Relaxed surfaces of MgTlSbPd3 (P3m1)

Miller indices refer to the conventional cell with roughly a = 4.6 Å, c = 5.7 Å. A slab's termination, or an adsorbate's site, needn't be the most stable one. Unless it was free, the lattice is the bulk crystal's, which may come from another functional.

A (11-20) slab (4 Mg, 12 Pd, 4 Sb and 4 Tl atoms), relaxed in RPBE with the first 12 atoms held:
24
Lattice="5.8764 0 0 0 8.1938 0 0 0 21.496" pbc="T T F"
Mg 0.06 0 9.565
Pd 3.103 0 9.565
Tl 1.81 2.731 9.565
Pd 4.764 2.731 9.565
Pd 0.958 5.463 9.565
Sb 4.061 5.463 9.565
Pd 0.958 1.366 11.931
Sb 4.061 1.366 11.931
Mg 0.06 4.097 11.931
Pd 3.103 4.097 11.931
Tl 1.81 6.828 11.931
Pd 4.764 6.828 11.931
Tl 2.002 6.695 6.671
Sb 4.012 1.336 7.193
Pd 0.947 1.251 7.335
Mg 0.053 4.026 7.307
Pd 3.079 4.042 7.419
Pd 5.008 6.841 7.442
Pd 5.008 2.744 14.054
Pd 3.079 8.139 14.077
Pd 0.947 5.348 14.161
Mg 0.053 8.123 14.189
Sb 4.012 5.433 14.303
Tl 2.002 2.598 14.825

A (11-20) slab (4 Mg, 12 Pd, 4 Sb and 4 Tl atoms), relaxed in RPBE with the first 12 atoms held:
24
Lattice="5.8764 0 0 0 8.1938 0 0 0 21.496" pbc="T T F"
Tl 2.002 6.695 5.421
Sb 4.012 1.336 5.943
Pd 0.947 1.251 6.085
Mg 0.053 4.026 6.057
Pd 3.079 4.042 6.169
Pd 5.008 6.841 6.192
Mg 0.06 0 8.315
Pd 3.103 0 8.315
Tl 1.81 2.731 8.315
Pd 4.764 2.731 8.315
Pd 0.958 5.463 8.315
Sb 4.061 5.463 8.315
Pd 4.732 6.771 10.62
Tl 1.795 6.914 10.567
Mg 0.214 4.166 10.666
Sb 4.197 1.439 10.793
Pd 3.204 4.149 10.776
Pd 1.365 1.602 10.937
Pd 5.24 2.878 12.827
Pd 3.09 8.035 12.79
Pd 1.119 5.488 12.89
Mg 0.142 8.173 12.905
Sb 4.165 5.48 13.083
Tl 2.209 2.636 13.743

A (11-20) slab with H added as an adsorbate (1 H, 4 Mg, 12 Pd, 4 Sb and 4 Tl atoms), relaxed in RPBE with the first 12 atoms held:
25
Lattice="5.8764 0 0 0 8.1938 0 0 0 21.496" pbc="T T F"
Tl 2.002 6.695 5.421
Sb 4.012 1.336 5.943
Pd 0.947 1.251 6.085
Mg 0.053 4.026 6.057
Pd 3.079 4.042 6.169
Pd 5.008 6.841 6.192
Mg 0.06 0 8.315
Pd 3.103 0 8.315
Tl 1.81 2.731 8.315
Pd 4.764 2.731 8.315
Pd 0.958 5.463 8.315
Sb 4.061 5.463 8.315
Tl 1.733 6.944 10.541
Mg 0.207 4.208 10.661
Pd 4.629 6.832 10.672
Sb 4.182 1.463 10.84
Pd 3.182 4.199 10.82
Pd 1.38 1.629 10.937
Pd 5.336 2.912 12.827
Mg 0.069 0.043 12.912
Pd 2.964 7.974 12.87
Pd 1.194 5.574 13.007
Sb 4.265 5.467 13.086
Tl 2.243 2.671 13.797
H 1.643 7.17 13.79

A (11-20) slab with H added as an adsorbate (1 H, 4 Mg, 12 Pd, 4 Sb and 4 Tl atoms), relaxed in RPBE with the first 12 atoms held:
25
Lattice="5.8764 0 0 0 8.1938 0 0 0 21.496" pbc="T T F"
Tl 2.002 6.695 5.421
Sb 4.012 1.336 5.943
Pd 0.947 1.251 6.085
Mg 0.053 4.026 6.057
Pd 3.079 4.042 6.169
Pd 5.008 6.841 6.192
Mg 0.06 0 8.315
Pd 3.103 0 8.315
Tl 1.81 2.731 8.315
Pd 4.764 2.731 8.315
Pd 0.958 5.463 8.315
Sb 4.061 5.463 8.315
Pd 4.756 6.785 10.603
Tl 1.812 6.887 10.564
Sb 4.287 1.408 10.737
Mg 0.335 4.126 10.751
Pd 3.399 4.088 10.847
Pd 1.517 1.593 10.93
Pd 3.12 8.018 12.732
Mg 0.223 0.025 12.99
Pd 5.142 2.759 12.956
Pd 1.214 5.533 12.952
Sb 4.293 5.493 13.075
Tl 2.188 2.726 13.928
H 5.422 1.541 14.118

A (11-20) slab with OH added as an adsorbate (1 H, 4 Mg, 1 O, 12 Pd, 4 Sb and 4 Tl atoms), relaxed in RPBE with the first 12 atoms held:
26
Lattice="5.8764 0 0 0 8.1938 0 0 0 21.496" pbc="T T F"
Tl 2.002 6.695 5.421
Sb 4.012 1.336 5.943
Pd 0.947 1.251 6.085
Mg 0.053 4.026 6.057
Pd 3.079 4.042 6.169
Pd 5.008 6.841 6.192
Mg 0.06 0 8.315
Pd 3.103 0 8.315
Tl 1.81 2.731 8.315
Pd 4.764 2.731 8.315
Pd 0.958 5.463 8.315
Sb 4.061 5.463 8.315
Pd 4.709 6.846 10.601
Tl 1.762 6.959 10.558
Pd 3.295 4.139 10.742
Mg 0.284 4.176 10.659
Sb 4.329 1.467 10.831
Pd 1.474 1.624 11.056
Pd 3.065 7.966 12.75
Pd 5.312 3.031 12.868
Pd 1.27 5.451 12.899
Sb 4.241 5.487 13.021
Mg 0.267 8.085 13.141
Tl 2.267 2.641 13.848
O 5.261 1.061 14.386
H 5.278 1.149 15.35

A (11-20) slab with OH added as an adsorbate (1 H, 4 Mg, 1 O, 12 Pd, 4 Sb and 4 Tl atoms), relaxed in RPBE with the first 12 atoms held:
26
Lattice="5.8764 0 0 0 8.1938 0 0 0 21.496" pbc="T T F"
Tl 2.002 6.695 5.421
Sb 4.012 1.336 5.943
Pd 0.947 1.251 6.085
Mg 0.053 4.026 6.057
Pd 3.079 4.042 6.169
Pd 5.008 6.841 6.192
Mg 0.06 0 8.315
Pd 3.103 0 8.315
Tl 1.81 2.731 8.315
Pd 4.764 2.731 8.315
Pd 0.958 5.463 8.315
Sb 4.061 5.463 8.315
Mg 0.058 4.12 10.587
Tl 1.725 6.881 10.625
Pd 3.062 4.217 10.683
Pd 0.899 1.431 10.789
Sb 3.955 1.458 10.765
Pd 4.669 6.887 10.769
Pd 2.98 0.077 12.83
Pd 4.994 2.875 12.775
Pd 0.83 5.333 12.782
Sb 3.943 5.47 13.048
Mg 5.755 0.012 13.109
Tl 1.955 2.754 13.749
O 1.249 8.165 14.482
H 1.437 7.464 15.123

A (11-20) slab (4 Mg, 12 Pd, 4 Sb and 4 Tl atoms), relaxed in RPBE with the first 12 atoms held:
24
Lattice="5.8764 0 0 0 8.1938 0 0 0 21.496" pbc="T T F"
Tl 2.002 6.695 5.421
Sb 4.012 1.336 5.943
Pd 0.947 1.251 6.085
Mg 0.053 4.026 6.057
Pd 3.079 4.042 6.169
Pd 5.008 6.841 6.192
Mg 0.06 0 8.315
Pd 3.103 0 8.315
Tl 1.81 2.731 8.315
Pd 4.764 2.731 8.315
Pd 0.958 5.463 8.315
Sb 4.061 5.463 8.315
Pd 4.727 6.779 10.613
Tl 1.798 6.949 10.563
Mg 0.25 4.183 10.67
Sb 4.257 1.444 10.802
Pd 3.247 4.165 10.783
Pd 1.456 1.645 11
Pd 5.294 2.888 12.833
Pd 3.129 8.03 12.795
Pd 1.176 5.505 12.894
Mg 0.183 8.182 12.919
Sb 4.219 5.492 13.091
Tl 2.249 2.649 13.802
